Relaxed surfaces of Pt11Ge6 (P-4m2)

Miller indices refer to the conventional cell with roughly a = 4.0 Å, c = 18.5 Å. A slab's termination, or an adsorbate's site, needn't be the most stable one. Unless it was free, the lattice is the bulk crystal's, which may come from another functional.

A (001) slab (6 Ge and 11 Pt atoms), relaxed in PBEsol with the first 9 atoms held:
17
Lattice="3.9567 0 0 0 3.9567 0 0 0 31.3182" pbc="T T F"
Ge 1.978 0 11.644
Pt 0 0 13.2
Pt 1.978 1.978 13.223
Ge 0 1.978 14.787
Pt 0 0 16.358
Pt 1.978 1.978 16.358
Ge 1.978 0 17.93
Pt 0 0 19.517
Pt 1.978 1.978 19.494
Pt 1.978 0 8.103
Ge 0 1.978 8.262
Pt 0 0 10.063
Pt 1.978 1.978 10.065
Ge 0 1.978 21.089
Pt 0 0 22.667
Pt 1.978 1.978 22.665
Ge 1.978 0 24.217

A (116) slab (30 Ge and 55 Pt atoms), relaxed in PBEsol:
85
Lattice="5.5956 0 0 0 24.9785 0 0 0 22.6992" pbc="T T F"
Ge 4.161 2.887 6.994
Ge 4.081 23.772 7.019
Ge 4.166 7.047 7.072
Ge 4.219 11.189 7.174
Ge 3.844 19.248 7.247
Pt 2.752 0.842 7.26
Pt 5.489 0.796 7.256
Pt 5.518 4.954 7.335
Ge 4.2 15.274 7.315
Pt 2.821 4.958 7.354
Pt 2.81 9.113 7.373
Pt 5.522 9.118 7.411
Pt 2.579 17.248 7.496
Pt 5.411 17.363 7.511
Pt 0.049 13.239 7.57
Pt 2.892 13.247 7.602
Pt 3.838 21.5 8.127
Ge 1.496 21.53 8.844
Pt 0.019 19.593 9.08
Pt 0.001 23.539 9.079
Ge 1.306 0.773 9.228
Pt 2.756 2.86 9.241
Pt 5.532 2.861 9.235
Pt 2.764 23.751 9.249
Ge 1.358 4.94 9.294
Pt 2.778 7.027 9.297
Pt 5.554 7.023 9.294
Ge 1.382 9.096 9.351
Pt 2.839 11.14 9.399
Pt 0.025 11.206 9.425
Pt 0.038 15.352 9.502
Pt 2.827 15.359 9.527
Ge 1.263 17.54 9.532
Ge 1.492 13.254 9.61
Pt 2.886 21.495 11.002
Ge 4.298 19.409 11.129
Pt 0.079 21.561 11.076
Ge 4.223 23.647 11.236
Pt 2.772 0.806 11.283
Pt 5.555 0.798 11.295
Ge 4.158 2.885 11.32
Pt 2.76 4.968 11.35
Pt 5.55 4.968 11.35
Pt 2.857 17.457 11.35
Ge 4.158 7.052 11.379
Pt 2.772 9.13 11.417
Pt 5.555 9.138 11.404
Ge 4.223 11.268 11.463
Pt 0.079 13.354 11.623
Ge 4.298 15.506 11.57
Pt 2.886 13.42 11.697
Ge 1.492 21.66 13.089
Ge 1.263 17.375 13.167
Pt 0.038 19.563 13.197
Pt 2.827 19.556 13.172
Ge 1.382 0.841 13.348
Pt 0.025 23.709 13.274
Pt 2.839 23.775 13.3
Pt 2.778 2.909 13.402
Pt 5.554 2.913 13.405
Ge 1.358 4.996 13.405
Pt 2.764 11.164 13.45
Pt 2.756 7.077 13.458
Pt 5.532 7.076 13.464
Ge 1.306 9.163 13.471
Pt 0.001 11.376 13.62
Pt 0.019 15.322 13.619
Ge 1.496 13.385 13.855
Pt 3.838 13.415 14.572
Pt 0.049 21.676 15.13
Pt 2.892 21.668 15.097
Pt 5.411 17.552 15.189
Pt 2.579 17.667 15.203
Pt 2.81 0.823 15.326
Pt 5.522 0.819 15.288
Pt 2.821 4.978 15.345
Pt 5.518 4.983 15.365
Pt 2.752 9.094 15.439
Pt 5.489 9.14 15.443
Ge 4.2 19.641 15.384
Ge 3.844 15.667 15.452
Ge 4.219 23.726 15.525
Ge 4.166 2.889 15.627
Ge 4.161 7.05 15.705
Ge 4.081 11.143 15.68

A (103) slab (24 Ge and 44 Pt atoms), relaxed in PBEsol with the first 34 atoms held:
68
Lattice="3.9567 0 0 0 21.9779 0 0 0 26.0061" pbc="T T F"
Pt 1.978 21.263 10.44
Pt 0 3.008 10.478
Pt 1.978 6.715 10.507
Pt 0 10.422 10.535
Pt 1.978 14.145 10.574
Ge 0 0.61 11.291
Ge 1.978 4.324 11.323
Ge 1.978 18.881 11.262
Ge 0 8.038 11.356
Ge 1.978 11.751 11.388
Ge 0 15.458 11.417
Pt 1.978 1.92 12.131
Pt 0 20.198 12.108
Pt 0 5.646 12.172
Pt 1.978 9.373 12.213
Pt 0 13.072 12.236
Pt 1.978 16.635 12.172
Pt 0 0.871 13.808
Pt 1.978 4.578 13.837
Pt 1.978 19.126 13.77
Pt 0 8.285 13.865
Pt 1.978 12.008 13.904
Ge 1.978 16.744 14.592
Ge 0 20.451 14.621
Ge 1.978 2.187 14.653
Ge 0 5.901 14.686
Ge 1.978 9.614 14.718
Ge 0 13.321 14.747
Pt 0 18.061 15.438
Pt 0 3.509 15.502
Pt 1.978 7.236 15.543
Pt 1.978 14.498 15.502
Pt 1.978 21.761 15.461
Pt 0 10.935 15.566
Pt 1.978 1.716 7.524
Pt 0 12.884 7.475
Pt 0 5.466 7.553
Pt 1.978 9.211 7.629
Pt 1.978 16.586 7.651
Ge 0 3.033 7.825
Ge 1.978 6.779 7.832
Ge 1.978 21.277 7.817
Ge 0 10.499 7.918
Ge 1.978 14.169 7.888
Ge 0 17.815 8.191
Pt 0 0.434 8.821
Pt 1.978 19.08 8.797
Pt 1.978 4.202 8.873
Pt 0 7.923 8.919
Pt 1.978 11.711 8.936
Pt 0 15.308 8.976
Pt 1.978 2.26 17.094
Pt 0 6.046 17.13
Pt 1.978 16.78 17.065
Pt 0 20.557 17.064
Pt 1.978 9.755 17.168
Ge 1.978 14.306 17.955
Ge 0 3.44 18.144
Ge 0 10.992 18.084
Ge 0 17.931 18.086
Ge 1.978 7.207 18.199
Ge 1.978 21.685 18.16
Pt 1.978 19.242 18.332
Pt 0 1.02 18.444
Pt 1.978 4.756 18.405
Pt 0 8.537 18.513
Pt 0 15.505 18.532
Pt 1.978 12.132 18.796

A (102) slab (36 Ge and 66 Pt atoms), relaxed in PBEsol with the first 40 atoms held:
102
Lattice="7.9134 0 0 0 20.1184 0 0 0 25.2008" pbc="T T F"
Pt 0 4.064 10.748
Pt 3.957 4.064 10.748
Ge 0 9.17 10.78
Ge 3.957 9.17 10.78
Pt 0 14.281 10.815
Pt 3.957 14.281 10.815
Pt 1.978 0.386 11.326
Pt 5.935 0.386 11.326
Ge 1.978 5.501 11.363
Ge 5.935 5.501 11.363
Pt 1.978 10.628 11.404
Pt 5.935 10.628 11.404
Ge 0 1.834 11.946
Ge 3.957 1.834 11.946
Pt 0 6.947 11.981
Pt 3.957 6.947 11.981
Ge 1.978 18.292 12.531
Ge 5.935 18.292 12.531
Pt 1.978 3.265 12.558
Pt 5.935 3.265 12.558
Pt 1.978 13.507 12.636
Pt 5.935 13.507 12.636
Pt 0 19.731 13.147
Pt 3.957 19.731 13.147
Pt 0 9.829 13.214
Pt 3.957 9.829 13.214
Ge 0 14.942 13.25
Ge 3.957 14.942 13.25
Pt 1.978 6.168 13.8
Pt 5.935 6.168 13.8
Ge 1.978 11.281 13.836
Ge 5.935 11.281 13.836
Pt 1.978 16.228 13.8
Pt 5.935 16.228 13.8
Pt 0 2.507 14.386
Pt 3.957 2.507 14.386
Ge 0 7.613 14.418
Ge 3.957 7.613 14.418
Pt 0 12.724 14.453
Pt 3.957 12.724 14.453
Pt 0 5.869 7.326
Pt 3.957 5.9 7.344
Ge 3.957 10.789 7.358
Ge 1.966 7.275 7.461
Ge 5.948 7.275 7.461
Pt 1.984 2.253 7.975
Pt 5.929 2.253 7.975
Ge 0 3.586 8.176
Ge 3.957 3.606 8.155
Pt 0 8.438 8.342
Pt 3.957 8.466 8.328
Pt 1.907 10.268 8.521
Pt 6.007 10.268 8.521
Ge 1.98 20.069 8.756
Ge 5.934 20.069 8.756
Pt 1.977 4.942 8.945
Pt 5.936 4.942 8.945
Pt 1.973 15.381 9.371
Pt 5.94 15.381 9.371
Pt 0 1.262 9.526
Pt 3.957 1.265 9.531
Ge 0 16.706 9.644
Ge 3.957 16.677 9.745
Pt 0 11.604 9.774
Pt 3.957 11.578 9.752
Ge 1.975 12.993 9.979
Ge 5.938 12.993 9.979
Pt 1.992 7.675 10.116
Pt 5.922 7.675 10.116
Pt 1.978 18.051 10.076
Pt 5.936 18.051 10.076
Pt 1.98 18.831 14.936
Pt 5.934 18.831 14.936
Pt 1.968 9.041 15.063
Pt 5.945 9.041 15.063
Ge 1.98 3.8 15.216
Ge 5.934 3.8 15.216
Pt 3.957 5.19 15.439
Pt 0 5.218 15.477
Ge 0 0.063 15.704
Ge 3.957 0.066 15.704
Pt 1.977 1.395 15.825
Pt 5.936 1.395 15.825
Pt 1.971 14.305 15.82
Pt 5.942 14.305 15.82
Pt 1.979 11.659 16.227
Pt 5.934 11.659 16.227
Ge 1.979 16.577 16.489
Ge 5.934 16.577 16.489
Pt 2.058 6.622 16.645
Pt 5.856 6.622 16.645
Pt 0 17.875 16.567
Pt 3.957 17.879 16.57
Pt 0 8.449 16.932
Pt 3.957 8.495 16.912
Ge 0 13.282 16.973
Ge 3.957 13.317 16.97
Ge 0 6.109 17.827
Ge 1.991 9.584 17.856
Ge 5.923 9.584 17.856
Pt 0 11.037 17.929
Pt 3.957 11.072 17.936

A (001) slab (24 Ge and 44 Pt atoms), relaxed in PBEsol with the first 36 atoms held:
68
Lattice="7.9134 0 0 -3.9567 7.9134 0 0 0 31.3182" pbc="T T F"
Ge 0 1.978 11.644
Ge 3.957 1.978 11.644
Ge 0 5.935 11.644
Ge 3.957 5.935 11.644
Pt 0 0 13.2
Pt 3.957 0 13.2
Pt 1.978 1.978 13.223
Pt 5.935 1.978 13.223
Pt 0 3.957 13.2
Pt 3.957 3.957 13.2
Pt -1.978 5.935 13.223
Pt 1.978 5.935 13.223
Ge 1.978 0 14.787
Ge 5.935 0 14.787
Ge -1.978 3.957 14.787
Ge 1.978 3.957 14.787
Pt 0 0 16.358
Pt 3.957 0 16.358
Pt 1.978 1.978 16.358
Pt 5.935 1.978 16.358
Pt 0 3.957 16.358
Pt 3.957 3.957 16.358
Pt -1.978 5.935 16.358
Pt 1.978 5.935 16.358
Ge 0 1.978 17.93
Ge 3.957 1.978 17.93
Ge 0 5.935 17.93
Ge 3.957 5.935 17.93
Pt 0 0 19.517
Pt 3.957 0 19.517
Pt 1.978 1.978 19.494
Pt 5.935 1.978 19.494
Pt 0 3.957 19.517
Pt 3.957 3.957 19.517
Pt -1.978 5.935 19.494
Pt 1.978 5.935 19.494
Ge 1.978 0.334 7.733
Pt -0.558 6.238 8.041
Pt 4.514 6.238 8.041
Pt 0.055 1.863 8.1
Pt 3.901 1.863 8.1
Ge 5.935 0.303 8.188
Ge 1.978 3.643 8.245
Ge -1.978 4.125 8.286
Pt 1.978 5.95 9.159
Pt 0.026 4.027 9.947
Pt 3.931 4.027 9.947
Pt 5.935 2.074 10.091
Pt 0.08 7.886 10.137
Pt 3.877 7.886 10.137
Pt 1.978 1.898 10.16
Pt -1.978 6 10.301
Ge -1.978 3.96 21.09
Ge 1.978 3.96 21.092
Ge -1.978 7.908 21.089
Ge 1.978 7.91 21.092
Pt 1.978 1.977 22.661
Pt 5.935 1.977 22.661
Pt 0 3.957 22.67
Pt 3.957 3.957 22.67
Pt -1.978 5.933 22.673
Pt 1.978 5.934 22.672
Pt -0.001 7.908 22.671
Pt 3.957 7.908 22.671
Ge 0 1.974 24.212
Ge 3.957 1.974 24.212
Ge -0.001 5.931 24.228
Ge 3.958 5.931 24.228
